Relaxed structures from a DFT study of cyclo[C(CHCH2)CCCHCH] adsorbed on Ru(10-15)

They can include metastable forms and reference structures, such as a clean host or a free molecule. Learned potentials proposed many of the starting structures, and made any amorphous part.

A slab (C7H5Ru80), relaxed in rev-vdW-DF2 with the first 40 atoms held:
92
Lattice="12.5651 0 0 -1.1695 10.7792 0 0 0 22.5" pbc="T T F"
Ru 6.883 0.747 6
Ru 6.591 3.442 6
Ru 6.299 6.136 6
Ru 6.006 8.831 6
Ru 0.308 0.034 6.134
Ru 0.016 2.728 6.134
Ru -0.276 5.423 6.134
Ru -0.569 8.118 6.134
Ru 4.544 1.856 6.804
Ru 4.252 4.551 6.804
Ru 3.96 7.246 6.804
Ru 3.667 9.941 6.804
Ru 10.535 1.143 6.937
Ru 10.242 3.838 6.937
Ru 9.95 6.533 6.937
Ru 9.657 9.227 6.937
Ru 2.498 0.271 7.607
Ru 2.205 2.966 7.607
Ru 1.913 5.661 7.607
Ru 1.621 8.355 7.607
Ru 8.196 2.252 7.741
Ru 7.903 4.947 7.741
Ru 7.611 7.642 7.741
Ru 7.318 10.337 7.741
Ru 0.159 1.381 8.411
Ru -0.134 4.075 8.411
Ru -0.426 6.77 8.411
Ru -0.718 9.465 8.411
Ru 6.149 0.667 8.544
Ru 5.857 3.362 8.544
Ru 5.564 6.057 8.544
Ru 5.272 8.752 8.544
Ru 10.385 2.49 9.214
Ru 10.092 5.185 9.214
Ru 9.8 7.88 9.214
Ru 9.508 10.574 9.214
Ru 3.81 1.777 9.348
Ru 3.518 4.471 9.348
Ru 3.225 7.166 9.348
Ru 2.933 9.861 9.348
Ru 8.341 0.906 10.012
Ru 8.046 3.595 10.005
Ru 7.742 6.294 10.013
Ru 7.448 8.986 10.008
Ru 1.77 0.188 10.113
Ru 1.481 2.885 10.123
Ru 1.183 5.579 10.12
Ru 0.89 8.27 10.123
Ru 6.007 2.015 10.8
Ru 5.692 4.698 10.785
Ru 5.424 7.407 10.81
Ru 5.107 10.107 10.784
Ru 11.406 6.689 10.928
Ru 11.093 9.394 10.936
Ru 11.971 1.291 10.953
Ru 11.687 4.004 10.957
Ru 3.36 5.811 11.649
Ru 3.934 0.425 11.651
Ru 9.63 2.407 11.728
Ru 3.639 3.127 11.653
Ru 9.351 5.074 11.676
Ru 9.035 7.784 11.728
Ru 3.048 8.513 11.653
Ru 8.759 10.511 11.696
Ru 1.58 1.523 12.327
Ru 1.306 4.216 12.336
Ru 0.987 6.927 12.345
Ru 0.686 9.603 12.339
Ru 7.552 0.837 12.473
Ru 7.265 3.508 12.467
Ru 7.025 6.206 12.576
Ru 6.717 8.937 12.568
Ru 11.925 2.634 13.094
Ru 11.357 8.055 13.127
Ru 10.989 10.739 13.127
Ru 5.322 1.945 13.232
Ru 5.045 4.649 13.234
Ru 11.523 5.3 13.155
Ru 4.715 7.335 13.238
Ru 4.451 10.017 13.23
C 8.527 7.075 13.731
C 8.415 8.523 13.698
C 9.725 6.719 14.531
C 9.561 9.087 14.458
H 9.361 4.608 14.724
C 10.134 5.375 14.844
C 10.311 7.963 15.005
H 9.506 10.053 14.985
C 11.415 4.995 15.336
H 11.535 3.979 15.722
H -0.466 5.728 15.773
H 10.988 8.031 15.859

A slab (C7H5Ru80), relaxed in rev-vdW-DF2 with the first 40 atoms held:
92
Lattice="12.5651 0 0 -1.1695 10.7792 0 0 0 22.5" pbc="T T F"
Ru 6.883 0.747 6
Ru 6.591 3.442 6
Ru 6.299 6.136 6
Ru 6.006 8.831 6
Ru 0.308 0.034 6.134
Ru 0.016 2.728 6.134
Ru -0.276 5.423 6.134
Ru -0.569 8.118 6.134
Ru 4.544 1.856 6.804
Ru 4.252 4.551 6.804
Ru 3.96 7.246 6.804
Ru 3.667 9.941 6.804
Ru 10.535 1.143 6.937
Ru 10.242 3.838 6.937
Ru 9.95 6.533 6.937
Ru 9.657 9.227 6.937
Ru 2.498 0.271 7.607
Ru 2.205 2.966 7.607
Ru 1.913 5.661 7.607
Ru 1.621 8.355 7.607
Ru 8.196 2.252 7.741
Ru 7.903 4.947 7.741
Ru 7.611 7.642 7.741
Ru 7.318 10.337 7.741
Ru 0.159 1.381 8.411
Ru -0.134 4.075 8.411
Ru -0.426 6.77 8.411
Ru -0.718 9.465 8.411
Ru 6.149 0.667 8.544
Ru 5.857 3.362 8.544
Ru 5.564 6.057 8.544
Ru 5.272 8.752 8.544
Ru 10.385 2.49 9.214
Ru 10.092 5.185 9.214
Ru 9.8 7.88 9.214
Ru 9.508 10.574 9.214
Ru 3.81 1.777 9.348
Ru 3.518 4.471 9.348
Ru 3.225 7.166 9.348
Ru 2.933 9.861 9.348
Ru 8.348 0.907 10.004
Ru 8.052 3.594 10.015
Ru 7.751 6.295 10.005
Ru 7.466 8.99 10.01
Ru 1.77 0.195 10.104
Ru 1.475 2.884 10.109
Ru 1.18 5.579 10.118
Ru 0.891 8.277 10.118
Ru 5.997 2.005 10.796
Ru 5.701 4.711 10.794
Ru 5.406 7.418 10.797
Ru 5.127 10.1 10.802
Ru 11.97 1.295 10.933
Ru 11.686 3.996 10.946
Ru 11.395 6.683 10.942
Ru 11.11 9.383 10.942
Ru 3.932 0.429 11.645
Ru 3.631 3.111 11.628
Ru 3.325 5.814 11.647
Ru 3.047 8.504 11.648
Ru 9.638 2.391 11.728
Ru 9.328 5.094 11.741
Ru 8.749 10.508 11.738
Ru 9.03 7.816 11.774
Ru 1.573 1.534 12.322
Ru 1.329 4.205 12.331
Ru 1.006 6.916 12.346
Ru 0.759 9.661 12.322
Ru 7.567 0.795 12.459
Ru 7.252 3.492 12.547
Ru 6.895 6.231 12.492
Ru 6.648 8.938 12.488
Ru 11.912 2.63 13.087
Ru 11.607 5.328 13.095
Ru 11.353 8.053 13.081
Ru 11.032 10.754 13.085
Ru 5.281 1.901 13.238
Ru 4.922 4.613 13.242
Ru 4.651 7.345 13.236
Ru 4.419 10.023 13.229
C 9.717 5.749 13.791
C 9.653 7.221 13.794
C 8.44 5.257 14.307
C 8.35 7.615 14.252
C 8.036 3.883 14.521
C 7.589 6.414 14.56
H 8.081 8.611 14.62
C 6.633 3.534 14.698
H 8.812 3.159 14.785
H 5.966 4.361 15.074
H 6.433 2.601 15.256
H 6.777 6.412 15.291

A slab (C7H5Ru80), relaxed in rev-vdW-DF2 with the first 40 atoms held:
92
Lattice="12.5651 0 0 -1.1695 10.7792 0 0 0 22.5" pbc="T T F"
Ru 6.883 0.747 6
Ru 6.591 3.442 6
Ru 6.299 6.136 6
Ru 6.006 8.831 6
Ru 0.308 0.034 6.134
Ru 0.016 2.728 6.134
Ru -0.276 5.423 6.134
Ru -0.569 8.118 6.134
Ru 4.544 1.856 6.804
Ru 4.252 4.551 6.804
Ru 3.96 7.246 6.804
Ru 3.667 9.941 6.804
Ru 10.535 1.143 6.937
Ru 10.242 3.838 6.937
Ru 9.95 6.533 6.937
Ru 9.657 9.227 6.937
Ru 2.498 0.271 7.607
Ru 2.205 2.966 7.607
Ru 1.913 5.661 7.607
Ru 1.621 8.355 7.607
Ru 8.196 2.252 7.741
Ru 7.903 4.947 7.741
Ru 7.611 7.642 7.741
Ru 7.318 10.337 7.741
Ru 0.159 1.381 8.411
Ru -0.134 4.075 8.411
Ru -0.426 6.77 8.411
Ru -0.718 9.465 8.411
Ru 6.149 0.667 8.544
Ru 5.857 3.362 8.544
Ru 5.564 6.057 8.544
Ru 5.272 8.752 8.544
Ru 10.385 2.49 9.214
Ru 10.092 5.185 9.214
Ru 9.8 7.88 9.214
Ru 9.508 10.574 9.214
Ru 3.81 1.777 9.348
Ru 3.518 4.471 9.348
Ru 3.225 7.166 9.348
Ru 2.933 9.861 9.348
Ru 8.339 0.901 10.001
Ru 8.044 3.593 10.004
Ru 7.749 6.288 10.015
Ru 7.465 8.994 10.011
Ru 1.764 0.189 10.133
Ru 1.474 2.881 10.12
Ru 1.181 5.58 10.119
Ru 0.885 8.271 10.118
Ru 5.997 2.01 10.806
Ru 5.708 4.716 10.801
Ru 5.423 7.395 10.814
Ru 5.12 10.107 10.802
Ru 11.399 6.713 10.94
Ru 11.97 1.307 10.955
Ru 11.688 3.993 10.962
Ru 11.085 9.375 10.958
Ru 3.92 0.428 11.643
Ru 3.349 5.818 11.635
Ru 3.051 8.517 11.646
Ru 9.627 2.387 11.709
Ru 3.641 3.122 11.652
Ru 9.32 5.04 11.711
Ru 9.036 7.828 11.728
Ru 8.743 10.504 11.726
Ru 1.568 1.53 12.346
Ru 1.303 4.223 12.338
Ru 1.015 6.917 12.338
Ru 0.682 9.598 12.351
Ru 7.549 0.825 12.473
Ru 7.249 3.492 12.48
Ru 6.645 8.935 12.478
Ru 6.99 6.258 12.608
Ru 11.889 2.67 13.134
Ru 11.665 5.371 13.126
Ru 11.006 10.737 13.097
Ru 5.305 1.942 13.24
Ru 5.023 4.644 13.233
Ru 4.712 7.34 13.24
Ru 11.294 8.038 13.155
Ru 4.423 10.031 13.235
C 8.818 6.942 13.632
C 9.24 5.568 13.658
H 9.561 2.646 14.57
C 9.621 7.675 14.622
C 10.24 5.389 14.721
C 10.606 2.837 14.845
C 10.992 4.205 15.08
H 9.355 8.638 15.061
C 10.55 6.739 15.193
H 11.006 2.099 15.555
H 11.797 4.377 15.801
H 11.207 6.945 16.039

A slab (C7H5Ru80), relaxed in rev-vdW-DF2 with the first 40 atoms held:
92
Lattice="12.5651 0 0 -1.1695 10.7792 0 0 0 22.5" pbc="T T F"
Ru 6.883 0.747 6
Ru 6.591 3.442 6
Ru 6.299 6.136 6
Ru 6.006 8.831 6
Ru 0.308 0.034 6.134
Ru 0.016 2.728 6.134
Ru -0.276 5.423 6.134
Ru -0.569 8.118 6.134
Ru 4.544 1.856 6.804
Ru 4.252 4.551 6.804
Ru 3.96 7.246 6.804
Ru 3.667 9.941 6.804
Ru 10.535 1.143 6.937
Ru 10.242 3.838 6.937
Ru 9.95 6.533 6.937
Ru 9.657 9.227 6.937
Ru 2.498 0.271 7.607
Ru 2.205 2.966 7.607
Ru 1.913 5.661 7.607
Ru 1.621 8.355 7.607
Ru 8.196 2.252 7.741
Ru 7.903 4.947 7.741
Ru 7.611 7.642 7.741
Ru 7.318 10.337 7.741
Ru 0.159 1.381 8.411
Ru -0.134 4.075 8.411
Ru -0.426 6.77 8.411
Ru -0.718 9.465 8.411
Ru 6.149 0.667 8.544
Ru 5.857 3.362 8.544
Ru 5.564 6.057 8.544
Ru 5.272 8.752 8.544
Ru 10.385 2.49 9.214
Ru 10.092 5.185 9.214
Ru 9.8 7.88 9.214
Ru 9.508 10.574 9.214
Ru 3.81 1.777 9.348
Ru 3.518 4.471 9.348
Ru 3.225 7.166 9.348
Ru 2.933 9.861 9.348
Ru 8.337 0.905 10.008
Ru 8.048 3.605 10.03
Ru 7.735 6.296 9.998
Ru 7.467 8.992 10.017
Ru 1.771 0.192 10.128
Ru 1.476 2.883 10.116
Ru 1.183 5.58 10.117
Ru 0.886 8.274 10.12
Ru 6 2.028 10.795
Ru 5.711 4.698 10.805
Ru 5.398 7.429 10.791
Ru 5.126 10.113 10.8
Ru 11.979 1.29 10.936
Ru 11.692 3.98 10.948
Ru 11.401 6.678 10.948
Ru 11.087 9.353 10.962
Ru 3.651 3.116 11.636
Ru 3.344 5.821 11.637
Ru 3.039 8.52 11.644
Ru 3.929 0.442 11.658
Ru 9.644 2.376 11.708
Ru 9.354 5.089 11.695
Ru 9.035 7.811 11.731
Ru 8.743 10.488 11.726
Ru 1.557 1.529 12.342
Ru 1.301 4.24 12.335
Ru 1.007 6.921 12.344
Ru 0.696 9.617 12.336
Ru 7.55 0.847 12.474
Ru 6.654 8.956 12.474
Ru 7.405 3.595 12.628
Ru 6.855 6.256 12.562
Ru 11.913 2.607 13.134
Ru 11.67 5.313 13.13
Ru 11.276 7.988 13.127
Ru 11.002 10.719 13.087
Ru 5.347 1.973 13.232
Ru 4.996 4.644 13.235
Ru 4.69 7.357 13.238
Ru 4.426 10.054 13.232
C 8.599 6.336 13.555
C 8.915 4.922 13.736
C 9.536 7.197 14.324
H 9.612 2.134 14.569
C 10.121 4.899 14.61
H 9.16 8.082 14.845
C 10.635 2.404 14.854
C 10.489 6.276 14.928
C 10.946 3.789 15.033
H 11.103 1.701 15.553
H 11.744 4.044 15.737
H 11.123 6.534 15.779

A slab (C7H5Ru80), relaxed in rev-vdW-DF2 with the first 40 atoms held:
92
Lattice="12.5651 0 0 -1.1695 10.7792 0 0 0 22.5" pbc="T T F"
Ru 6.883 0.747 6
Ru 6.591 3.442 6
Ru 6.299 6.136 6
Ru 6.006 8.831 6
Ru 0.308 0.034 6.134
Ru 0.016 2.728 6.134
Ru -0.276 5.423 6.134
Ru -0.569 8.118 6.134
Ru 4.544 1.856 6.804
Ru 4.252 4.551 6.804
Ru 3.96 7.246 6.804
Ru 3.667 9.941 6.804
Ru 10.535 1.143 6.937
Ru 10.242 3.838 6.937
Ru 9.95 6.533 6.937
Ru 9.657 9.227 6.937
Ru 2.498 0.271 7.607
Ru 2.205 2.966 7.607
Ru 1.913 5.661 7.607
Ru 1.621 8.355 7.607
Ru 8.196 2.252 7.741
Ru 7.903 4.947 7.741
Ru 7.611 7.642 7.741
Ru 7.318 10.337 7.741
Ru 0.159 1.381 8.411
Ru -0.134 4.075 8.411
Ru -0.426 6.77 8.411
Ru -0.718 9.465 8.411
Ru 6.149 0.667 8.544
Ru 5.857 3.362 8.544
Ru 5.564 6.057 8.544
Ru 5.272 8.752 8.544
Ru 10.385 2.49 9.214
Ru 10.092 5.185 9.214
Ru 9.8 7.88 9.214
Ru 9.508 10.574 9.214
Ru 3.81 1.777 9.348
Ru 3.518 4.471 9.348
Ru 3.225 7.166 9.348
Ru 2.933 9.861 9.348
Ru 8.349 0.907 10.01
Ru 8.053 3.6 10.005
Ru 7.764 6.298 10.008
Ru 7.465 8.993 10.012
Ru 1.757 0.188 10.116
Ru 1.478 2.888 10.119
Ru 1.185 5.576 10.118
Ru 0.893 8.277 10.119
Ru 5.983 2.014 10.796
Ru 5.711 4.716 10.791
Ru 5.408 7.398 10.786
Ru 5.106 10.101 10.798
Ru 11.945 1.296 10.914
Ru 11.672 3.988 10.934
Ru 11.377 6.69 10.935
Ru 11.071 9.379 10.912
Ru 3.637 3.138 11.627
Ru 3.068 8.497 11.596
Ru 3.928 0.432 11.735
Ru 9.636 2.424 11.739
Ru 9.343 5.107 11.734
Ru 3.332 5.822 11.658
Ru 9.05 7.792 11.742
Ru 8.746 10.491 11.756
Ru 1.281 4.236 12.329
Ru 0.976 6.897 12.32
Ru 1.549 1.567 12.375
Ru 0.704 9.556 12.37
Ru 7.587 0.829 12.464
Ru 7.252 3.513 12.47
Ru 6.944 6.225 12.476
Ru 6.68 8.884 12.471
Ru 11.88 2.655 13.076
Ru 11.595 5.346 13.08
Ru 11.291 8.035 13.078
Ru 10.923 10.723 13.074
Ru 5.033 4.656 13.216
Ru 5.382 1.993 13.306
Ru 4.705 7.325 13.3
Ru 4.577 10.061 13.314
C 2.911 0.978 13.753
C 1.971 10.326 13.764
H 2.219 7.324 14.565
C 3.805 1.617 14.724
C 3.027 10.045 14.751
C 3.254 7.469 14.903
C 3.687 8.817 15.145
C 4.659 0.568 15.235
H 3.565 2.537 15.259
H 3.576 6.718 15.635
H 4.459 8.952 15.91
H 5.334 0.678 16.085
